Relaxed point defects in In2O3 (Ia-3)

Each is one defect in a periodic cell, named by the atoms that it adds and removes. Nearby atoms may have rearranged, and its site needn't be the most stable one. Unless it was free, the lattice is the bulk crystal's, which may come from another functional.

One O vacancy (In32O47), relaxed in HSE06:
79
Lattice="0 0 -10.1406 0 10.1406 0 10.1406 10.1406 -10.1406" pbc="T T T"
O 9.042 11.707 -19.083
O 8.954 16.324 -18.717
In 7.625 12.683 -17.758
In 9.813 10.147 -17.741
In 7.624 17.742 -17.747
O 8.947 14.101 -16.774
O 9.035 18.721 -16.403
O 8.598 11.339 -16.328
O 6.64 16.404 -16.329
In 10.137 12.686 -15.54
In 7.611 9.807 -15.211
In 7.591 14.858 -15.21
In 5.009 12.644 -14.974
In 10.129 17.739 -14.861
O 6.62 11.334 -14.109
O 8.566 16.4 -14.097
O 3.954 6.647 -14.017
O 6.189 8.575 -14.019
O 9.013 13.648 -14.013
O 3.853 11.242 -13.689
O 6.23 14.066 -13.689
O 8.943 9.025 -13.64
In 4.728 5.055 -12.689
In 2.533 7.601 -12.663
In 7.603 7.603 -12.678
In 5.413 10.143 -12.689
In 7.583 12.676 -12.689
In 9.791 15.208 -12.675
O 3.875 9.035 -11.707
O 8.941 11.264 -11.701
O 6.265 16.315 -11.72
O 3.51 6.262 -11.258
O 6.638 8.943 -11.26
O 6.177 11.702 -11.34
O 3.952 13.637 -11.331
O 8.569 14.013 -11.262
O 9.027 16.78 -11.335
O 1.575 11.342 -11.239
In 5.076 7.602 -10.497
In 2.537 4.729 -10.138
In 2.545 9.811 -10.131
In 7.614 10.481 -10.149
In 7.609 15.556 -10.149
In 0.005 7.607 -9.795
In 5.083 12.686 -9.796
O 1.571 6.273 -9.022
O 6.198 6.646 -8.955
O 8.59 8.95 -9.025
O 3.526 11.343 -8.961
O 6.644 14.02 -9.039
O 1.137 3.499 -8.923
O 3.969 8.578 -8.95
O 3.888 3.975 -8.574
O 1.209 9.037 -8.568
O 6.283 11.257 -8.581
In 2.569 2.572 -7.558
In 0.348 5.077 -7.601
In 2.539 7.619 -7.605
In 4.764 10.118 -7.627
In 5.422 15.232 -7.615
O 3.881 6.219 -6.636
O 6.284 9.011 -6.641
O 1.243 11.262 -6.61
O 1.124 6.653 -6.262
O 6.182 13.64 -6.307
O 1.554 3.894 -6.163
O 3.53 9.026 -6.193
In 5.082 7.61 -5.41
In 2.535 5.432 -5.06
In 2.491 10.461 -5.029
O 3.481 3.878 -3.95
O 1.553 8.932 -3.942
O 1.086 1.563 -3.849
O 1.188 6.189 -3.495
In 2.527 2.541 -2.533
In 0.329 10.137 -2.512
O 1.19 3.96 -1.554
O 1.121 8.581 -1.183
In 0.003 2.545 -0.335
